Relaxed surfaces of Ni2Pd3 (C2/c)

Miller indices refer to the conventional cell with roughly a = 4.7 Å, b = 13.4 Å, c = 4.7 Å, beta = 110.2°. A slab's termination, or an adsorbate's site, needn't be the most stable one. Unless it was free, the lattice is the bulk crystal's, which may come from another functional.

A (001) slab (12 Ni and 18 Pd atoms, net moment 17.1 μB), relaxed in r2SCAN:
30
Lattice="4.6341 0 0 -2.3171 6.6222 0 0 0 25.2424" pbc="T T F"
Pd 1.142 0.594 7.119
Pd 3.461 1.95 7.149
Pd 1.086 3.408 7.079
Ni -1.219 4.658 7.232
Ni 1.104 5.959 7.258
Ni 2.626 0.702 9.327
Ni 0.279 1.994 9.29
Pd 2.604 3.265 9.325
Pd 0.317 4.715 9.36
Pd -1.989 6.031 9.354
Pd 4.113 0.622 11.53
Pd 1.787 1.911 11.503
Pd -0.519 3.363 11.533
Ni 1.821 4.65 11.524
Ni -0.5 5.929 11.534
Ni 1.006 0.693 13.708
Ni 3.319 1.973 13.719
Pd 1.024 3.259 13.709
Pd -1.281 4.711 13.74
Pd 1.027 6 13.713
Pd 2.495 0.591 15.888
Pd 0.189 1.907 15.882
Pd 2.536 3.357 15.917
Ni 2.514 5.92 15.916
Ni 0.226 4.628 15.953
Ni 4.036 0.663 17.984
Ni 1.725 1.964 18.01
Pd 1.679 4.672 18.093
Pd -0.636 6.028 18.124
Pd -0.58 3.214 18.164

A (100) slab (20 Ni and 30 Pd atoms, net moment 29 μB), relaxed in r2SCAN:
50
Lattice="4.6717 0 0 0 13.2445 0 0 0 22.9795" pbc="T T F"
Pd 1.223 1.88 7.111
Pd 3.507 3.267 7.09
Pd 1.171 9.978 7.09
Pd 3.559 11.365 7.111
Ni 3.504 0.69 7.249
Ni 1.202 4.643 7.229
Pd 3.647 5.987 7.16
Pd 1.311 7.258 7.16
Ni 3.538 8.602 7.229
Ni 1.169 12.555 7.249
Pd 0.394 0.617 9.343
Ni 2.712 1.984 9.285
Pd 0.374 3.337 9.304
Pd 2.729 4.686 9.313
Ni 0.398 5.956 9.31
Ni 2.734 7.288 9.31
Pd 0.393 8.559 9.313
Pd 2.709 9.908 9.304
Ni 0.376 11.261 9.285
Pd 2.73 12.627 9.343
Ni 1.905 0.681 11.49
Pd 4.241 1.932 11.49
Pd 1.905 3.268 11.49
Ni 4.241 4.645 11.49
Pd 1.905 6.013 11.49
Pd 4.241 7.232 11.49
Ni 1.905 8.599 11.49
Pd 4.241 9.977 11.49
Pd 1.905 11.312 11.49
Ni 4.241 12.564 11.49
Pd 3.417 0.617 13.636
Pd 1.081 12.627 13.636
Ni 1.099 1.984 13.695
Pd 3.437 3.337 13.675
Pd 1.082 4.686 13.667
Ni 3.412 5.956 13.67
Ni 1.076 7.288 13.67
Pd 3.417 8.559 13.667
Pd 1.101 9.908 13.675
Ni 3.434 11.261 13.695
Ni 0.306 0.69 15.73
Ni 2.642 12.555 15.73
Ni 2.608 4.643 15.751
Pd 0.164 5.987 15.82
Pd 2.5 7.258 15.82
Ni 0.272 8.602 15.751
Pd 2.587 1.88 15.869
Pd 0.304 3.267 15.889
Pd 2.64 9.978 15.889
Pd 0.251 11.365 15.869

A (15-1) slab (20 Ni and 30 Pd atoms, net moment 28.4 μB), relaxed in r2SCAN:
50
Lattice="5.3259 0 0 -1.2495 11.612 0 0 0 23.1175" pbc="T T F"
Pd 4.759 2.101 7.143
Pd 3.335 4.399 7.162
Pd -0.604 6.725 7.17
Pd 2.044 6.777 7.225
Pd 3.398 9.153 7.219
Pd 2.049 11.456 7.205
Ni 2.057 2.078 7.306
Ni 0.705 4.383 7.296
Ni 0.75 9.07 7.282
Ni -0.587 11.344 7.292
Ni 3.375 5.914 9.332
Ni 2.078 8.222 9.338
Pd 0.683 1.255 9.355
Ni 3.361 1.272 9.362
Pd 2.034 3.587 9.394
Pd 4.688 3.616 9.436
Pd -0.599 8.281 9.406
Pd 0.764 10.557 9.355
Ni 3.416 10.56 9.376
Pd 0.714 5.975 9.455
Pd 4.681 0.414 11.516
Ni 4.713 5.076 11.541
Pd 3.419 7.371 11.494
Ni -0.563 9.734 11.529
Pd 2.097 9.702 11.474
Pd 2.025 0.51 11.601
Ni 0.694 2.802 11.588
Pd 3.36 2.834 11.643
Pd 2.038 5.166 11.624
Ni 0.744 7.46 11.576
Ni 2.041 1.977 13.742
Pd 0.73 4.255 13.712
Pd -0.582 6.562 13.662
Pd 0.769 8.921 13.681
Pd 3.423 8.95 13.723
Pd 4.693 1.98 13.763
Ni 3.379 4.314 13.779
Ni 2.082 6.622 13.786
Pd -0.552 11.281 13.762
Ni 2.096 11.265 13.756
Ni 0.718 1.193 15.826
Ni 4.707 3.466 15.835
Ni -0.574 8.153 15.822
Ni 3.4 10.458 15.812
Pd 3.408 1.08 15.912
Pd 2.059 3.384 15.899
Pd 0.735 5.811 15.947
Pd 3.413 5.759 15.892
Pd 2.122 8.137 15.956
Pd 0.698 10.435 15.975

A (110) slab (12 Ni and 18 Pd atoms, net moment 17.1 μB), relaxed in r2SCAN:
30
Lattice="4.6717 0 0 0.7992 6.9702 0 0 0 26.2474" pbc="T T F"
Ni 2.765 2.118 7.464
Pd 0.477 3.223 7.553
Pd 2.756 4.557 7.9
Ni 5.087 5.689 8.418
Pd 2.03 0.091 8.715
Pd 4.377 1.182 9.157
Ni 1.96 2.561 9.619
Pd 4.276 3.855 10.042
Pd 1.964 5.171 10.451
Ni 4.274 6.321 10.856
Ni 1.18 0.659 11.281
Pd 3.513 1.793 11.638
Pd 1.163 3.097 12.079
Ni 3.505 4.408 12.476
Pd 1.173 5.719 12.914
Pd 3.499 6.865 13.334
Ni 0.367 1.205 13.771
Pd 2.709 2.516 14.168
Pd 5.031 3.82 14.609
Ni 2.692 4.954 14.967
Ni 5.07 6.262 15.391
Pd 1.909 0.442 15.797
Pd 4.268 1.758 16.206
Ni 1.912 3.052 16.629
Pd 4.167 4.431 17.09
Pd 1.842 5.522 17.533
Ni 4.256 6.894 17.829
Pd 1.116 1.056 18.347
Pd 3.396 2.39 18.694
Ni 1.108 3.495 18.783

A (13-1) slab (16 Ni and 24 Pd atoms, net moment 22.7 μB), relaxed in r2SCAN:
40
Lattice="5.3259 0 0 1.3806 8.7526 0 0 0 25.2855" pbc="T T F"
Pd 3.37 7.745 7.282
Ni 6.04 7.411 7.404
Pd 4.618 5.422 7.77
Ni 2.004 5.389 7.857
Pd 0.625 3.104 8.276
Pd 3.28 3.16 8.313
Pd 4.573 0.829 8.708
Ni 1.944 0.902 8.945
Ni 4.656 7.341 9.516
Pd 1.994 7.366 9.497
Ni 3.318 5.084 10.064
Pd 5.977 5.147 10.097
Pd 1.961 2.899 10.64
Ni 4.63 2.854 10.587
Pd 3.302 0.568 11.137
Pd 0.62 0.654 11.222
Pd 3.344 7.063 11.753
Ni 6 7.098 11.789
Pd 4.662 4.839 12.362
Ni 1.984 4.899 12.374
Ni 0.646 2.627 12.912
Pd 3.294 2.687 12.923
Ni 1.956 0.428 13.496
Pd 4.612 0.463 13.532
Pd 2.01 6.872 14.064
Pd 4.654 6.958 14.149
Pd 5.995 4.627 14.645
Ni 3.326 4.672 14.698
Pd 1.979 2.379 15.189
Ni 4.638 2.442 15.221
Pd 0.636 0.16 15.788
Ni 3.3 0.185 15.769
Ni 6.012 6.624 16.34
Pd 3.383 6.697 16.577
Pd 2.005 4.422 17.009
Pd 4.676 4.366 16.972
Ni 0.627 2.137 17.428
Pd 3.338 2.104 17.516
Ni 1.916 0.115 17.882
Pd 5.966 8.534 18.004
